Relaxed surfaces of Y6MoO12 (R-3)

Miller indices refer to the conventional cell with roughly a = 9.7 Å, c = 9.3 Å. A slab's termination, or an adsorbate's site, needn't be the most stable one. Unless it was free, the lattice is the bulk crystal's, which may come from another functional.

A (0001) slab (4 Mo, 48 O and 24 Y atoms), relaxed in r2SCAN:
76
Lattice="9.7502 0 0 4.8751 8.4439 0 0 0 26.7156" pbc="T T F"
O 1.613 0.378 7.743
O 8.616 1.208 7.743
O 4.396 6.858 7.743
O 10.969 4.095 8.081
O 7.812 5.34 8.081
O 10.469 7.452 8.081
Mo 0 0 8.534
Y 8.944 3.504 8.571
Y 11.994 5.994 8.571
Y 8.313 7.39 8.571
Y 6.379 0.899 8.968
Y 2.464 2.47 8.968
Y 5.782 5.075 8.968
O 4.086 0.994 9.256
O 6.846 3.042 9.256
O 3.692 4.408 9.256
O 10.237 1.62 9.764
O 6.035 7.212 9.764
O 12.979 8.055 9.764
O 9.166 4.102 10.773
O 11.365 5.887 10.773
O 8.719 6.899 10.773
O 6.107 1.159 11.169
O 2.825 2.575 11.169
O 5.693 4.71 11.169
Y 4.014 0.692 11.556
Y 7.144 3.13 11.556
Y 3.468 4.622 11.556
Mo 9.75 5.629 11.875
Y 10.542 2.14 11.992
Y 6.332 6.688 11.992
Y 12.376 8.06 11.992
O 2.023 0.301 12.433
O 8.478 1.601 12.433
O 4.125 6.541 12.433
O 10.799 4.405 12.876
O 8.165 5.333 12.876
O 10.286 7.15 12.876
O 4.339 1.294 13.84
O 6.46 3.111 13.84
O 3.826 4.039 13.84
O 10.5 1.902 14.283
O 6.147 6.843 14.283
O 12.602 8.142 14.283
Y 2.249 0.384 14.723
Y 8.293 1.756 14.723
Y 4.083 6.304 14.723
Mo 4.875 2.815 14.841
Y 11.157 3.822 15.159
Y 7.481 5.314 15.159
Y 10.612 7.752 15.159
O 8.932 3.734 15.546
O 11.8 5.869 15.546
O 8.518 7.285 15.546
O 5.906 1.545 15.942
O 3.26 2.557 15.942
O 5.459 4.342 15.942
O 1.647 0.389 16.951
O 8.59 1.232 16.951
O 4.388 6.824 16.951
O 10.933 4.036 17.46
O 7.779 5.402 17.46
O 10.539 7.45 17.46
Y 8.843 3.369 17.748
Y 12.161 5.974 17.748
Y 8.246 7.545 17.748
Y 6.313 1.053 18.145
Y 2.631 2.45 18.145
Y 5.682 4.94 18.145
Mo 0 0 18.182
O 4.156 0.992 18.634
O 6.813 3.104 18.634
O 3.656 4.349 18.634
O 10.229 1.586 18.973
O 6.009 7.236 18.973
O 13.012 8.066 18.973

A (21-31) slab (4 Mo, 48 O and 24 Y atoms), relaxed in r2SCAN:
76
Lattice="6.4305 0 0 2.8837 13.1802 0 0 0 26.6395" pbc="T T F"
O 6.482 7.681 7.668
O 3.076 9.331 7.869
O 6.072 11.536 7.951
O 0.418 0.403 8.123
O 3.137 5.759 8.148
O 2.644 2.037 8.318
O 6.929 3.715 8.294
Y 4.432 7.635 8.427
Y 7.306 9.632 8.426
Y 7.342 13.143 8.708
Mo 0.92 2.006 8.815
Y 4.409 4.094 8.817
Y 7.543 6.157 8.812
Y 4.08 11.038 8.798
O 5.297 2.052 9.302
O 5.489 5.849 9.512
O 8.34 11.351 9.473
O 5.288 9.322 9.662
O 8.083 8.07 10.062
O 1.2 1.87 10.62
O 4.08 0.092 10.812
O 3.982 3.98 10.924
O 4.075 11.504 11.037
O 1.373 5.757 11.277
Y 5.1 1.982 11.538
O 3.713 7.146 11.648
Y 5.487 5.642 11.712
Y 8.342 11.641 11.696
Mo 1.971 7.638 11.831
Y 4.949 9.585 11.846
Y 2.045 3.669 11.979
Y 5.109 13.126 12.077
O 6.454 7.83 12.29
O 2.467 9.392 12.265
O 6.287 3.604 12.493
O 6.354 11.239 12.559
O 3.209 1.893 12.727
O 6.306 0.357 12.789
O 5.144 5.692 13.912
O 2.047 7.228 13.85
O 2.066 3.981 14.146
O 4.883 9.526 14.081
O 4.783 12.935 14.35
O 8.77 11.373 14.375
Y 6.127 7.639 14.563
Y 6.308 3.916 14.661
Y 6.288 11.18 14.794
Mo 9.266 13.126 14.808
Y 2.866 1.943 14.928
Y 2.894 9.124 14.944
O 4.64 0.438 14.991
Y 3.253 5.603 15.101
O 0.549 1.828 15.363
O 7.162 9.261 15.602
O 4.371 3.605 15.716
O 4.273 7.493 15.828
O 7.153 5.715 16.019
O 3.154 12.695 16.578
O 5.948 11.443 16.977
O 2.864 1.736 17.128
O 2.896 9.414 17.167
O 3.056 5.533 17.337
Y 0.81 1.428 17.827
Y 3.944 3.491 17.822
Mo 7.433 5.578 17.824
Y 7.156 9.727 17.842
Y 3.895 7.622 17.932
Y 3.931 11.133 18.213
Y 6.805 13.13 18.212
O 1.424 3.87 18.346
O 5.709 5.548 18.322
O 5.216 1.825 18.492
O 7.935 7.182 18.517
O 5.164 9.229 18.689
O 8.16 11.434 18.771
O 4.755 13.084 18.972
